Relaxed surfaces of Ta3W13 (Pm-3m)

Miller indices refer to the conventional cell with roughly a = 6.4 Å. A slab's termination, or an adsorbate's site, needn't be the most stable one. Unless it was free, the lattice is the bulk crystal's, which may come from another functional.

A (110) slab (9 Ta and 39 W atoms), relaxed in r2SCAN with the first 16 atoms held:
48
Lattice="6.3758 0 0 0 9.0167 0 0 0 26.1826" pbc="T T F"
W 0 0 11.958
W 3.188 0 11.958
W 1.586 2.242 11.958
W 4.79 2.242 11.958
Ta 0 4.508 11.958
W 3.188 4.508 11.958
W 1.586 6.774 11.958
W 4.79 6.774 11.958
W 1.586 0 14.201
W 4.79 0 14.201
W 0 2.254 14.213
Ta 3.188 2.254 14.213
W 1.586 4.508 14.224
W 4.79 4.508 14.224
W 0 6.763 14.213
Ta 3.188 6.763 14.213
Ta 0 0 7.42
W 3.188 0 7.543
W 1.598 2.277 7.501
W 4.778 2.277 7.501
W 0 4.508 7.535
W 1.598 6.74 7.501
W 4.778 6.74 7.501
W 3.188 4.508 7.553
W 1.58 0 9.694
W 4.795 0 9.694
W 0 2.24 9.685
Ta 3.188 2.251 9.705
W 1.582 4.508 9.691
W 4.793 4.508 9.691
W 0 6.777 9.685
Ta 3.188 6.765 9.705
Ta 0 0 16.459
W 3.188 0 16.495
W 1.595 2.263 16.479
W 4.781 2.263 16.479
W 0 4.508 16.468
W 3.188 4.508 16.489
W 1.595 6.753 16.479
W 4.781 6.753 16.479
W 0 2.251 18.617
W 1.555 4.508 18.641
W 4.821 4.508 18.641
W 0 6.766 18.617
W 1.575 0 18.661
W 4.801 0 18.661
Ta 3.188 2.261 18.752
Ta 3.188 6.755 18.752

A (211) slab (12 Ta and 52 W atoms), relaxed in r2SCAN with the first 32 atoms held:
64
Lattice="9.0167 0 0 0 11.0432 0 0 0 24.0304" pbc="T T F"
W 2.254 1.841 10.06
W 6.763 1.841 10.06
W 2.242 4.597 10.053
W 6.774 4.597 10.053
Ta 2.254 7.362 10.06
Ta 6.763 7.362 10.06
W 2.266 10.128 10.066
W 6.751 10.128 10.066
W 0 2.766 11.348
Ta 0 0 11.361
W 4.508 0 11.361
W 4.508 2.746 11.361
W 0 5.522 11.361
W 4.508 5.522 11.361
W 0 8.278 11.375
W 4.508 8.297 11.361
W 2.266 0.915 12.656
W 6.751 0.915 12.656
Ta 2.254 3.681 12.663
Ta 6.763 3.681 12.663
W 2.242 6.447 12.669
W 6.774 6.447 12.669
W 2.254 9.203 12.663
W 6.763 9.203 12.663
W 0 1.841 13.964
W 4.508 1.841 13.964
W 0 4.616 13.964
W 4.508 4.597 13.977
W 0 7.362 13.964
Ta 4.508 7.362 13.964
W 0 10.109 13.964
W 4.508 10.128 13.951
W 2.19 2.665 7.632
W 6.826 2.665 7.632
W 2.249 8.181 7.62
W 6.768 8.181 7.62
Ta 2.258 10.91 7.551
Ta 6.759 10.91 7.551
W 2.239 5.414 7.659
W 6.778 5.414 7.659
Ta 4.508 3.66 8.715
W 0 6.397 8.743
W 4.508 6.426 8.738
W 0 0.891 8.759
W 4.508 0.893 8.779
W 0 3.643 8.773
W 0 9.184 8.767
W 4.508 9.182 8.772
Ta 2.257 0.022 15.289
Ta 6.76 0.022 15.289
W 2.27 2.806 15.274
W 6.746 2.806 15.274
W 2.252 5.551 15.255
W 6.765 5.551 15.255
W 2.253 8.289 15.275
W 6.764 8.289 15.275
W 0 1.041 16.389
W 4.508 1.07 16.402
W 4.508 3.81 16.388
W 4.508 6.507 16.409
W 0 6.576 16.374
W 0 9.3 16.359
W 4.508 9.312 16.362
Ta 0 3.817 16.47

A (111) slab (9 Ta and 39 W atoms), relaxed in r2SCAN with the first 16 atoms held:
48
Lattice="9.0167 0 0 4.5084 7.8087 0 0 0 25.0277" pbc="T T F"
W 4.508 2.603 11.131
Ta 9.017 2.603 11.131
Ta 6.763 6.507 11.131
Ta 11.271 6.507 11.131
W 4.508 0.013 12.047
W 2.266 3.898 12.047
W 6.751 3.898 12.047
W 0 0 12.066
W 2.254 1.301 12.972
W 6.763 1.301 12.972
W 4.508 5.206 12.972
W 9.017 5.206 12.972
W 4.508 2.603 13.878
W 9.017 2.589 13.897
W 6.751 6.514 13.897
W 11.283 6.514 13.897
Ta 2.24 1.293 7.619
Ta 6.777 1.293 7.619
Ta 4.508 5.222 7.619
W 9.017 5.206 7.706
W 4.508 2.603 8.498
W 9.017 2.631 8.474
W 6.787 6.493 8.474
W 11.246 6.493 8.474
W 0 0 9.211
W 4.508 0.011 9.238
W 2.264 3.899 9.238
W 6.753 3.899 9.238
W 2.26 1.305 10.219
W 6.757 1.305 10.219
W 4.508 5.199 10.219
W 9.017 5.206 10.206
W 0 0 14.792
Ta 4.508 0.004 14.784
Ta 2.257 3.903 14.784
Ta 6.759 3.903 14.784
W 2.247 1.297 15.848
W 6.77 1.297 15.848
W 4.508 5.214 15.848
W 9.017 5.206 15.862
W 4.508 2.603 16.544
W 9.017 2.601 16.537
W 6.761 6.508 16.537
W 11.272 6.508 16.537
W 0 0 17.281
W 4.508 0.005 17.317
W 2.258 3.902 17.317
W 6.758 3.902 17.317

A (210) slab (12 Ta and 52 W atoms), relaxed in r2SCAN with the first 20 atoms held:
64
Lattice="6.3758 0 0 0 14.2567 0 0 0 26.2906" pbc="T T F"
W 1.586 3.575 11.72
W 4.79 3.575 11.72
W 1.586 10.696 11.705
W 4.79 10.696 11.705
W 0 5.703 12.429
W 3.188 5.703 12.429
W 0 12.831 12.429
Ta 3.188 12.831 12.429
W 1.586 7.83 13.138
W 4.79 7.83 13.138
W 1.586 0.709 13.153
W 4.79 0.709 13.153
W 0 2.851 13.854
Ta 3.188 2.851 13.854
Ta 0 9.98 13.854
W 3.188 9.98 13.854
W 1.586 4.994 14.556
W 4.79 4.994 14.556
W 1.586 12.129 14.571
W 4.79 12.129 14.571
W 1.504 12.159 7.666
W 4.872 12.159 7.666
Ta 3.188 14.228 8.129
Ta 0 7.147 8.262
W 0 14.215 8.27
W 3.188 7.301 8.352
W 1.574 2.099 8.907
W 4.802 2.099 8.907
W 1.591 9.24 8.861
W 4.785 9.24 8.861
Ta 3.188 4.267 9.494
W 0 4.215 9.645
W 0 11.391 9.585
W 3.188 11.401 9.572
W 1.583 6.398 10.272
W 4.792 6.398 10.272
W 1.595 13.549 10.313
W 4.781 13.549 10.313
Ta 0 1.427 11.02
W 3.188 1.442 10.984
W 0 8.551 11.01
Ta 3.188 8.561 11.022
W 3.188 0.006 15.274
W 0 7.103 15.28
Ta 3.188 7.122 15.264
W 0 14.247 15.251
W 1.589 2.153 16.012
W 4.787 2.153 16.012
W 1.587 9.25 15.965
W 4.789 9.25 15.965
W 3.188 4.334 16.656
W 0 11.415 16.72
Ta 3.188 11.426 16.743
Ta 0 4.285 16.791
W 1.608 6.459 17.374
W 4.768 6.459 17.374
W 1.579 13.599 17.396
W 4.797 13.599 17.396
W 0 1.257 17.934
Ta 3.188 1.42 18.016
W 0 8.563 18.035
W 3.188 8.596 18.046
W 1.538 10.537 18.644
W 4.838 10.537 18.644

A (321) slab (21 Ta and 91 W atoms), relaxed in r2SCAN with the first 48 atoms held:
112
Lattice="11.0432 0 0 3.6811 13.7733 0 0 0 25.9981" pbc="T T F"
Ta 3.681 3.443 10.871
W 6.447 3.446 10.858
W 9.203 3.443 10.871
W 11.959 3.441 10.884
W 2.766 10.317 10.876
W 5.522 10.33 10.871
W 8.278 10.343 10.867
Ta 11.043 10.33 10.871
W 1.841 0.984 11.723
W 4.597 0.974 11.714
Ta 7.362 0.984 11.723
W 10.128 0.994 11.732
W 3.681 7.87 11.723
W 6.428 7.87 11.723
W 9.203 7.87 11.723
W 11.978 7.87 11.723
W 1.841 5.411 12.575
W 4.597 5.424 12.571
Ta 7.362 5.411 12.575
W 10.128 5.398 12.58
Ta 3.681 12.298 12.575
W 6.447 12.3 12.562
W 9.203 12.298 12.575
W 11.959 12.295 12.588
W 2.746 2.951 13.427
W 5.522 2.951 13.427
W 8.297 2.951 13.427
W 11.043 2.951 13.427
W 4.597 9.828 13.418
Ta 7.362 9.838 13.427
W 10.128 9.848 13.436
W 12.884 9.838 13.427
W 0.915 0.505 14.275
Ta 3.681 0.492 14.279
W 6.447 0.479 14.284
W 9.203 0.492 14.279
W 2.766 7.381 14.266
W 5.522 7.379 14.279
W 8.278 7.376 14.292
Ta 11.043 7.379 14.279
Ta 3.681 4.919 15.131
W 6.447 4.929 15.14
W 9.203 4.919 15.131
W 11.959 4.909 15.122
W 5.522 11.806 15.131
W 8.297 11.806 15.131
W 11.043 11.806 15.131
W 13.79 11.806 15.131
W 6.369 6.27 7.648
Ta 3.568 6.369 7.573
W 11.875 6.364 7.647
Ta 10.93 13.249 7.569
W 9.108 6.322 7.684
W 5.427 13.212 7.687
W 13.726 13.203 7.655
W 8.167 13.252 7.669
Ta 3.623 10.764 8.293
W 4.558 3.907 8.373
W 7.289 3.922 8.403
W 1.801 3.961 8.421
W 10.032 3.962 8.385
W 11.901 10.799 8.373
W 6.397 10.871 8.4
W 9.162 10.85 8.429
W 2.8 1.498 9.126
W 5.545 1.495 9.149
W 8.3 1.508 9.131
Ta 11.079 1.516 9.104
Ta 7.39 8.401 9.091
W 10.149 8.391 9.116
W 4.618 8.365 9.172
W 12.899 8.377 9.163
W 2.765 5.915 10.032
W 5.506 5.911 10.016
W 8.263 5.911 10.024
Ta 11.037 5.919 10.039
W 4.598 12.796 10.026
W 7.354 12.81 10.035
W 10.111 12.798 10.021
W 12.878 12.786 10.008
Ta 7.371 2.445 15.967
W 1.834 2.465 15.984
W 4.597 2.456 15.987
W 10.141 2.459 15.977
Ta 3.686 9.323 15.963
W 6.457 9.335 15.979
W 11.96 9.347 15.973
W 9.208 9.352 15.991
W 9.193 13.75 16.846
W 2.75 0.002 16.864
W 4.6 6.859 16.884
W 7.343 6.864 16.853
W 10.086 6.87 16.852
W 12.862 6.867 16.85
W 11.926 13.743 16.876
Ta 14.693 13.74 16.904
W 2.852 4.439 17.627
W 5.585 4.42 17.58
W 8.32 4.441 17.609
W 4.655 11.275 17.611
W 10.193 11.335 17.601
W 12.921 11.283 17.572
Ta 11.111 4.475 17.703
Ta 7.427 11.355 17.707
W 3.784 2.02 18.341
W 9.305 2.044 18.32
W 5.612 8.908 18.313
W 8.343 8.868 18.332
W 1.033 2.047 18.358
W 6.496 2.009 18.356
W 2.847 8.87 18.358
Ta 11.156 8.876 18.429
